Relaxed surfaces of ScN2Ti (P4/nmm)

Miller indices refer to the conventional cell with roughly a = 3.1 Å, c = 17.4 Å. A slab's termination, or an adsorbate's site, needn't be the most stable one. Unless it was free, the lattice is the bulk crystal's, which may come from another functional.

A (001) slab (8 N, 4 Sc and 4 Ti atoms), relaxed in r2SCAN with the first 8 atoms held:
16
Lattice="3.0866 0 0 0 3.0866 0 0 0 30.0859" pbc="T T F"
Sc 0.772 0.772 6.259
N 2.315 2.315 6.253
N 0.772 0.772 8.378
Ti 2.315 2.315 8.4
Ti 0.772 0.772 10.481
N 2.315 2.315 10.469
N 0.772 0.772 12.575
Ti 2.315 2.315 12.562
N 2.315 2.315 14.646
Ti 0.772 0.772 14.661
N 0.772 0.772 16.797
Sc 2.315 2.315 16.839
Sc 0.772 0.772 19.114
N 2.315 2.315 19.113
N 0.772 0.772 21.343
Sc 2.315 2.315 21.338

A (001) slab with H added as an adsorbate (1 H, 32 N, 16 Sc and 16 Ti atoms), relaxed in r2SCAN with the first 32 atoms held:
65
Lattice="6.1732 0 0 0 6.1732 0 0 0 30.0859" pbc="T T F"
Sc 0.772 0.772 6.259
Sc 3.858 0.772 6.259
N 2.315 2.315 6.253
N 5.402 2.315 6.253
Sc 0.772 3.858 6.259
Sc 3.858 3.858 6.259
N 2.315 5.402 6.253
N 5.402 5.402 6.253
N 0.772 0.772 8.378
N 3.858 0.772 8.378
Ti 2.315 2.315 8.4
Ti 5.402 2.315 8.4
N 0.772 3.858 8.378
N 3.858 3.858 8.378
Ti 2.315 5.402 8.4
Ti 5.402 5.402 8.4
Ti 0.772 0.772 10.481
Ti 3.858 0.772 10.481
N 2.315 2.315 10.469
N 5.402 2.315 10.469
Ti 0.772 3.858 10.481
Ti 3.858 3.858 10.481
N 2.315 5.402 10.469
N 5.402 5.402 10.469
N 0.772 0.772 12.575
N 3.858 0.772 12.575
Ti 2.315 2.315 12.562
Ti 5.402 2.315 12.562
N 0.772 3.858 12.575
N 3.858 3.858 12.575
Ti 2.315 5.402 12.562
Ti 5.402 5.402 12.562
N 2.315 2.315 14.649
N 5.401 2.315 14.649
N 2.315 5.401 14.649
N 5.401 5.401 14.649
Ti 0.772 0.772 14.666
Ti 3.858 0.772 14.665
Ti 0.772 3.858 14.665
Ti 3.858 3.858 14.664
N 0.772 0.772 16.842
N 3.858 0.772 16.823
Sc 2.317 2.317 16.822
Sc 5.399 2.317 16.822
N 0.772 3.858 16.823
N 3.858 3.858 16.834
Sc 2.317 5.399 16.822
Sc 5.399 5.399 16.822
Sc 0.772 0.772 19.014
Sc 3.858 0.772 19.095
Sc 0.772 3.858 19.095
Sc 3.858 3.858 19.061
N 2.307 2.307 19.16
N 5.41 2.307 19.16
N 2.307 5.41 19.16
N 5.41 5.41 19.16
Sc 2.347 2.347 21.314
Sc 5.369 2.347 21.314
Sc 2.347 5.369 21.314
Sc 5.369 5.369 21.314
N 3.858 0.772 21.372
N 0.772 3.858 21.372
N 3.858 3.858 21.378
N 0.772 0.772 21.603
H 0.772 0.772 22.636

A (001) slab with H added as an adsorbate (1 H, 32 N, 16 Sc and 16 Ti atoms), relaxed in r2SCAN with the first 32 atoms held:
65
Lattice="6.1732 0 0 0 6.1732 0 0 0 30.0859" pbc="T T F"
N 0.772 0.772 6.241
N 3.858 0.772 6.241
Sc 2.315 2.315 6.246
Sc 5.402 2.315 6.246
N 0.772 3.858 6.241
N 3.858 3.858 6.241
Sc 2.315 5.402 6.246
Sc 5.402 5.402 6.246
Sc 0.772 0.772 8.47
Sc 3.858 0.772 8.47
N 2.315 2.315 8.471
N 5.402 2.315 8.471
Sc 0.772 3.858 8.47
Sc 3.858 3.858 8.47
N 2.315 5.402 8.471
N 5.402 5.402 8.471
Sc 2.315 2.315 10.743
Sc 5.402 2.315 10.743
Sc 2.315 5.402 10.743
Sc 5.402 5.402 10.743
N 0.772 0.772 10.79
N 3.858 0.772 10.79
N 0.772 3.858 10.79
N 3.858 3.858 10.79
Ti 0.772 0.772 12.923
Ti 3.858 0.772 12.923
N 2.315 2.315 12.938
N 5.402 2.315 12.938
Ti 0.772 3.858 12.923
Ti 3.858 3.858 12.923
N 2.315 5.402 12.938
N 5.402 5.402 12.938
N 0.772 0.772 15.004
N 3.858 0.771 15.01
Ti 2.318 2.315 15.034
Ti 5.399 2.315 15.034
N 0.772 3.858 15.004
N 3.858 3.859 15.01
Ti 2.32 5.402 15.022
Ti 5.396 5.402 15.022
Ti 0.772 0.778 17.083
Ti 3.858 0.782 17.106
N 2.313 2.315 17.13
N 5.403 2.315 17.13
Ti 3.858 3.848 17.106
Ti 0.772 3.852 17.083
N 2.317 5.402 17.115
N 5.399 5.402 17.115
N 0.772 0.77 19.236
N 3.858 0.787 19.187
Ti 2.252 2.315 19.212
Ti 5.465 2.315 19.212
N 3.858 3.843 19.187
N 0.772 3.86 19.236
Ti 2.26 5.402 19.219
Ti 5.457 5.402 19.219
N 2.373 5.402 21.187
N 5.343 5.402 21.187
Sc 3.858 0.781 21.291
N 2.297 2.315 21.336
N 5.419 2.315 21.336
Sc 3.858 3.849 21.291
Sc 0.772 0.715 21.523
Sc 0.772 3.915 21.523
H 0.772 5.402 23.078

A (110) slab (32 N, 16 Sc and 16 Ti atoms), relaxed in r2SCAN:
64
Lattice="4.3651 0 0 0 17.4483 0 0 0 21.4477" pbc="T T F"
N 0 1.138 7.356
Sc 2.183 1.124 7.381
Sc 0 3.427 7.416
N 2.183 3.498 7.401
N 0 13.95 7.401
Sc 2.183 14.022 7.416
Sc 0 16.324 7.381
N 2.183 16.31 7.356
N 0 5.624 7.526
N 2.183 7.677 7.547
N 0 9.772 7.547
N 2.183 11.824 7.526
Ti 2.183 5.585 7.683
Ti 0 7.682 7.72
Ti 2.183 9.766 7.72
Ti 0 11.863 7.683
Sc 0 1.119 9.582
N 2.183 1.118 9.566
Sc 2.183 3.338 9.621
N 0 3.381 9.587
N 2.183 5.537 9.634
N 0 7.665 9.643
N 2.183 9.784 9.643
N 0 11.911 9.634
Sc 0 14.11 9.621
N 2.183 14.067 9.587
N 0 16.33 9.566
Sc 2.183 16.329 9.582
Ti 0 5.516 9.712
Ti 2.183 7.646 9.735
Ti 0 9.802 9.735
Ti 2.183 11.933 9.712
Ti 2.183 5.516 11.735
Ti 0 7.646 11.713
Ti 2.183 9.802 11.713
Ti 0 11.933 11.735
Sc 0 3.338 11.826
N 0 5.537 11.813
N 2.183 7.665 11.804
N 0 9.784 11.804
N 2.183 11.911 11.813
Sc 2.183 14.11 11.826
N 0 1.118 11.882
Sc 2.183 1.119 11.866
N 2.183 3.381 11.861
N 0 14.067 11.861
Sc 0 16.329 11.866
N 2.183 16.33 11.882
Ti 2.183 7.682 13.728
Ti 0 9.766 13.728
Ti 0 5.585 13.765
Ti 2.183 11.863 13.765
N 2.183 5.624 13.921
N 0 7.677 13.901
N 2.183 9.772 13.901
N 0 11.824 13.921
Sc 2.183 3.427 14.032
N 0 3.498 14.047
N 2.183 13.95 14.047
Sc 0 14.022 14.032
Sc 0 1.124 14.066
N 2.183 1.138 14.091
N 0 16.31 14.091
Sc 2.183 16.324 14.066

A (110) slab with H added as an adsorbate (1 H, 64 N, 32 Sc and 32 Ti atoms), relaxed in r2SCAN with the first 64 atoms held:
129
Lattice="8.7302 0 0 0 17.4483 0 0 0 21.4477" pbc="T T F"
N 0 1.138 6.106
Sc 2.183 1.124 6.131
N 4.365 1.138 6.106
Sc 6.548 1.124 6.131
Sc 0 16.324 6.131
N 2.183 16.31 6.106
Sc 4.365 16.324 6.131
N 6.548 16.31 6.106
Sc 0 3.427 6.166
Sc 4.365 3.427 6.166
N 2.183 3.498 6.151
N 6.548 3.498 6.151
N 0 13.95 6.151
N 4.365 13.95 6.151
Sc 2.183 14.022 6.166
Sc 6.548 14.022 6.166
N 0 5.624 6.276
N 4.365 5.624 6.276
N 2.183 7.677 6.297
N 6.548 7.677 6.297
N 0 9.772 6.297
N 4.365 9.772 6.297
N 2.183 11.824 6.276
N 6.548 11.824 6.276
Ti 2.183 5.585 6.433
Ti 6.548 5.585 6.433
Ti 0 11.863 6.433
Ti 4.365 11.863 6.433
Ti 0 7.682 6.47
Ti 4.365 7.682 6.47
Ti 2.183 9.766 6.47
Ti 6.548 9.766 6.47
Sc 0 1.119 8.332
N 2.183 1.118 8.316
Sc 4.365 1.119 8.332
N 6.548 1.118 8.316
N 0 3.381 8.337
N 4.365 3.381 8.337
N 2.183 14.067 8.337
N 6.548 14.067 8.337
N 0 16.33 8.316
Sc 2.183 16.329 8.332
N 4.365 16.33 8.316
Sc 6.548 16.329 8.332
Sc 2.183 3.338 8.371
Sc 6.548 3.338 8.371
N 2.183 5.537 8.384
N 6.548 5.537 8.384
N 0 7.665 8.393
N 4.365 7.665 8.393
N 2.183 9.784 8.393
N 6.548 9.784 8.393
N 0 11.911 8.384
N 4.365 11.911 8.384
Sc 0 14.11 8.371
Sc 4.365 14.11 8.371
Ti 0 5.516 8.462
Ti 4.365 5.516 8.462
Ti 2.183 7.646 8.485
Ti 6.548 7.646 8.485
Ti 0 9.802 8.485
Ti 4.365 9.802 8.485
Ti 2.183 11.933 8.462
Ti 6.548 11.933 8.462
Ti 2.181 5.52 10.482
Ti 6.549 5.52 10.482
Ti 0 7.642 10.455
Ti 4.365 7.642 10.452
Ti 2.181 9.799 10.454
Ti 6.549 9.799 10.454
Ti 0 11.915 10.479
Ti 4.365 11.923 10.478
N 0 1.108 10.648
Sc 2.184 1.128 10.612
N 4.365 1.119 10.631
Sc 6.546 1.128 10.612
Sc 4.365 3.346 10.57
Sc 0 3.355 10.566
N 2.183 3.381 10.609
N 6.548 3.381 10.609
N 0 5.539 10.563
N 4.365 5.539 10.562
N 2.184 7.664 10.551
N 6.547 7.664 10.551
N 0 9.777 10.552
N 4.365 9.778 10.551
N 2.185 11.906 10.563
N 6.545 11.906 10.563
N 0 14.083 10.624
Sc 2.183 14.101 10.579
N 4.365 14.07 10.609
Sc 6.548 14.101 10.579
Sc 0 16.33 10.583
Sc 4.365 16.33 10.592
N 2.174 16.332 10.654
N 6.557 16.332 10.654
Ti 0 5.602 12.514
Ti 4.365 5.6 12.513
Ti 2.186 7.682 12.477
Ti 6.544 7.682 12.477
Ti 0 9.758 12.478
Ti 4.365 9.751 12.474
Ti 2.207 11.837 12.513
Ti 6.523 11.837 12.513
N 2.181 5.625 12.675
N 6.549 5.625 12.675
N 0 7.673 12.652
N 4.365 7.673 12.654
N 2.184 9.765 12.654
N 6.547 9.765 12.654
N 0 11.804 12.677
N 4.365 11.817 12.676
Sc 0 1.234 12.8
Sc 4.365 1.163 12.807
Sc 2.191 3.446 12.776
Sc 6.54 3.446 12.776
N 0 3.471 12.8
N 4.365 3.484 12.798
Sc 0 13.931 12.767
N 2.184 13.951 12.805
Sc 4.365 14 12.774
N 6.546 13.951 12.805
Sc 2.251 16.331 12.796
N 4.365 16.311 12.844
Sc 6.48 16.332 12.797
N 2.182 1.133 12.852
N 6.548 1.133 12.852
N 0 16.301 13
H 0.003 16.33 14.032

A (110) slab with H added as an adsorbate (1 H, 64 N, 32 Sc and 32 Ti atoms), relaxed in r2SCAN with the first 64 atoms held:
129
Lattice="8.7302 0 0 0 17.4483 0 0 0 21.4477" pbc="T T F"
N 0 1.138 6.106
Sc 2.183 1.124 6.131
N 4.365 1.138 6.106
Sc 6.548 1.124 6.131
Sc 0 16.324 6.131
N 2.183 16.31 6.106
Sc 4.365 16.324 6.131
N 6.548 16.31 6.106
Sc 0 3.427 6.166
Sc 4.365 3.427 6.166
N 2.183 3.498 6.151
N 6.548 3.498 6.151
N 0 13.95 6.151
N 4.365 13.95 6.151
Sc 2.183 14.022 6.166
Sc 6.548 14.022 6.166
N 0 5.624 6.276
N 4.365 5.624 6.276
N 2.183 7.677 6.297
N 6.548 7.677 6.297
N 0 9.772 6.297
N 4.365 9.772 6.297
N 2.183 11.824 6.276
N 6.548 11.824 6.276
Ti 2.183 5.585 6.433
Ti 6.548 5.585 6.433
Ti 0 11.863 6.433
Ti 4.365 11.863 6.433
Ti 0 7.682 6.47
Ti 4.365 7.682 6.47
Ti 2.183 9.766 6.47
Ti 6.548 9.766 6.47
Sc 0 1.119 8.332
N 2.183 1.118 8.316
Sc 4.365 1.119 8.332
N 6.548 1.118 8.316
N 0 3.381 8.337
N 4.365 3.381 8.337
N 2.183 14.067 8.337
N 6.548 14.067 8.337
N 0 16.33 8.316
Sc 2.183 16.329 8.332
N 4.365 16.33 8.316
Sc 6.548 16.329 8.332
Sc 2.183 3.338 8.371
Sc 6.548 3.338 8.371
N 2.183 5.537 8.384
N 6.548 5.537 8.384
N 0 7.665 8.393
N 4.365 7.665 8.393
N 2.183 9.784 8.393
N 6.548 9.784 8.393
N 0 11.911 8.384
N 4.365 11.911 8.384
Sc 0 14.11 8.371
Sc 4.365 14.11 8.371
Ti 0 5.516 8.462
Ti 4.365 5.516 8.462
Ti 2.183 7.646 8.485
Ti 6.548 7.646 8.485
Ti 0 9.802 8.485
Ti 4.365 9.802 8.485
Ti 2.183 11.933 8.462
Ti 6.548 11.933 8.462
Ti 2.183 5.519 10.481
Ti 6.548 5.521 10.485
Ti 4.367 7.649 10.459
Ti 8.729 7.649 10.459
Ti 2.183 9.824 10.463
Ti 6.548 9.806 10.456
Ti 0.055 11.932 10.499
Ti 4.31 11.932 10.499
N 0 1.118 10.631
Sc 2.183 1.116 10.619
N 4.365 1.118 10.631
Sc 6.548 1.118 10.619
Sc 0 3.338 10.578
Sc 4.365 3.338 10.578
N 2.183 3.384 10.61
N 6.548 3.382 10.611
N 0 5.539 10.565
N 4.365 5.539 10.565
N 2.183 7.668 10.556
N 6.548 7.669 10.556
N 0.002 9.786 10.559
N 4.363 9.786 10.559
N 2.183 11.907 10.557
N 6.548 11.905 10.565
N 0.001 14.061 10.614
Sc 2.183 14.087 10.598
N 4.364 14.061 10.614
Sc 6.548 14.104 10.582
Sc 0.003 16.323 10.618
N 2.183 16.333 10.627
Sc 4.362 16.323 10.618
N 6.548 16.327 10.631
Ti 4.366 5.59 12.515
Ti 8.729 5.59 12.515
Ti 2.183 7.682 12.476
Ti 6.548 7.689 12.481
Ti 0.009 9.767 12.486
Ti 4.357 9.767 12.486
Ti 6.548 11.857 12.509
N 0.002 7.674 12.648
N 4.363 7.674 12.648
N 2.183 9.762 12.627
N 6.548 9.773 12.649
N 2.183 5.625 12.669
N 6.548 5.627 12.667
N 4.38 11.824 12.651
N 8.716 11.824 12.651
Ti 2.183 11.85 12.745
Sc 0.003 1.118 12.817
N 2.183 1.15 12.838
Sc 4.363 1.118 12.817
N 6.548 1.141 12.838
Sc 2.183 3.425 12.784
Sc 6.548 3.425 12.784
N 4.366 3.503 12.794
N 8.729 3.503 12.794
N 6.548 13.949 12.793
Sc 0.005 14.02 12.801
N 2.183 14.009 12.782
Sc 4.36 14.02 12.801
Sc 2.183 16.306 12.813
N 4.368 16.316 12.837
Sc 6.548 16.32 12.816
N 8.727 16.316 12.837
H 2.183 11.798 14.509
